Relaxed structures: SrCaAsI

Biaxial strain was applied to SrCaAsI in the (001) plane. Positive strain is tensile. Indices refer to the conventional cell of the ordered crystal (Pmm2). The atoms and the rest of the lattice relaxed, so that the only stress is the imposed one.

SrCaAsI (Pmm2), relaxed in LAK (VASP):
{"group": "Pmm2", "cell": {"a": 4.94, "b": 5.025, "c": 7.306}, "sites": [["As", "1b", 0, 0.5, 0.7008], ["Ca", "1d", 0.5, 0.5, 0.8841], ["I", "1c", 0.5, 0, 0.1678], ["Sr", "1a", 0, 0, 0.4834]]}

SrCaAsI (Pmm2), -0.5% biaxial strain in the (001) plane, relaxed in r2SCAN (VASP):
{"group": "Pmm2", "cell": {"a": 4.861, "b": 4.954, "c": 7.403}, "sites": [["As", "1b", 0, 0.5, 0.6993], ["Ca", "1d", 0.5, 0.5, 0.8841], ["I", "1c", 0.5, 0, 0.1686], ["Sr", "1a", 0, 0, 0.4842]]}

SrCaAsI (Pmm2), -0.5% biaxial strain in the (001) plane, relaxed in PBEsol (VASP):
{"group": "Pmm2", "cell": {"a": 4.808, "b": 4.883, "c": 7.35}, "sites": [["As", "1b", 0, 0.5, 0.6999], ["Ca", "1d", 0.5, 0.5, 0.8853], ["I", "1c", 0.5, 0, 0.1686], ["Sr", "1a", 0, 0, 0.4825]]}

SrCaAsI (Pmm2), -0.5% biaxial strain in the (001) plane, relaxed in LAK (VASP):
{"group": "Pmm2", "cell": {"a": 4.916, "b": 4.998, "c": 7.368}, "sites": [["As", "1b", 0, 0.5, 0.7006], ["Ca", "1d", 0.5, 0.5, 0.8841], ["I", "1c", 0.5, 0, 0.1683], ["Sr", "1a", 0, 0, 0.4833]]}

SrCaAsI (Pmm2), +0.5% biaxial strain in the (001) plane, relaxed in r2SCAN (VASP):
{"group": "Pmm2", "cell": {"a": 4.91, "b": 5.003, "c": 7.288}, "sites": [["As", "1b", 0, 0.5, 0.6999], ["Ca", "1d", 0.5, 0.5, 0.8837], ["I", "1c", 0.5, 0, 0.168], ["Sr", "1a", 0, 0, 0.4846]]}

SrCaAsI (Pmm2), +0.5% biaxial strain in the (001) plane, relaxed in PBEsol (VASP):
{"group": "Pmm2", "cell": {"a": 4.856, "b": 4.933, "c": 7.233}, "sites": [["As", "1b", 0, 0.5, 0.7005], ["Ca", "1d", 0.5, 0.5, 0.8848], ["I", "1c", 0.5, 0, 0.168], ["Sr", "1a", 0, 0, 0.4829]]}

SrCaAsI (Pmm2), +0.5% biaxial strain in the (001) plane, relaxed in LAK (VASP):
{"group": "Pmm2", "cell": {"a": 4.965, "b": 5.048, "c": 7.241}, "sites": [["As", "1b", 0, 0.5, 0.7012], ["Ca", "1d", 0.5, 0.5, 0.8844], ["I", "1c", 0.5, 0, 0.1674], ["Sr", "1a", 0, 0, 0.4833]]}

SrCaAsI (Pmm2), +1% biaxial strain in the (001) plane, relaxed in r2SCAN (VASP):
{"group": "Pmm2", "cell": {"a": 4.934, "b": 5.028, "c": 7.228}, "sites": [["As", "1b", 0, 0.5, 0.7002], ["Ca", "1d", 0.5, 0.5, 0.8835], ["I", "1c", 0.5, 0, 0.1677], ["Sr", "1a", 0, 0, 0.4848]]}

SrCaAsI (Pmm2), +1% biaxial strain in the (001) plane, relaxed in PBEsol (VASP):
{"group": "Pmm2", "cell": {"a": 4.88, "b": 4.957, "c": 7.172}, "sites": [["As", "1b", 0, 0.5, 0.7009], ["Ca", "1d", 0.5, 0.5, 0.8846], ["I", "1c", 0.5, 0, 0.1677], ["Sr", "1a", 0, 0, 0.483]]}

SrCaAsI (Pmm2), +1% biaxial strain in the (001) plane, relaxed in LAK (VASP):
{"group": "Pmm2", "cell": {"a": 4.99, "b": 5.073, "c": 7.188}, "sites": [["As", "1b", 0, 0.5, 0.7013], ["Ca", "1d", 0.5, 0.5, 0.8845], ["I", "1c", 0.5, 0, 0.167], ["Sr", "1a", 0, 0, 0.4834]]}

SrCaAsI (Pmm2), +1% biaxial strain in the (001) plane, other dimensions held, relaxed in r2SCAN (VASP):
{"group": "Pmm2", "cell": {"a": 4.934, "b": 5.028, "c": 7.346}, "sites": [["As", "1b", 0, 0.5, 0.6997], ["Ca", "1d", 0.5, 0.5, 0.8826], ["I", "1c", 0.5, 0, 0.1684], ["Sr", "1a", 0, 0, 0.4854]]}

SrCaAsI (Pmm2), +1% biaxial strain in the (001) plane, other dimensions held, relaxed in PBEsol (VASP):
{"group": "Pmm2", "cell": {"a": 4.88, "b": 4.957, "c": 7.292}, "sites": [["As", "1b", 0, 0.5, 0.7003], ["Ca", "1d", 0.5, 0.5, 0.8837], ["I", "1c", 0.5, 0, 0.1684], ["Sr", "1a", 0, 0, 0.4837]]}

SrCaAsI (Pmm2), +1% biaxial strain in the (001) plane, other dimensions held, relaxed in LAK (VASP):
{"group": "Pmm2", "cell": {"a": 4.99, "b": 5.073, "c": 7.311}, "sites": [["As", "1b", 0, 0.5, 0.7009], ["Ca", "1d", 0.5, 0.5, 0.8826], ["I", "1c", 0.5, 0, 0.1683], ["Sr", "1a", 0, 0, 0.4844]]}
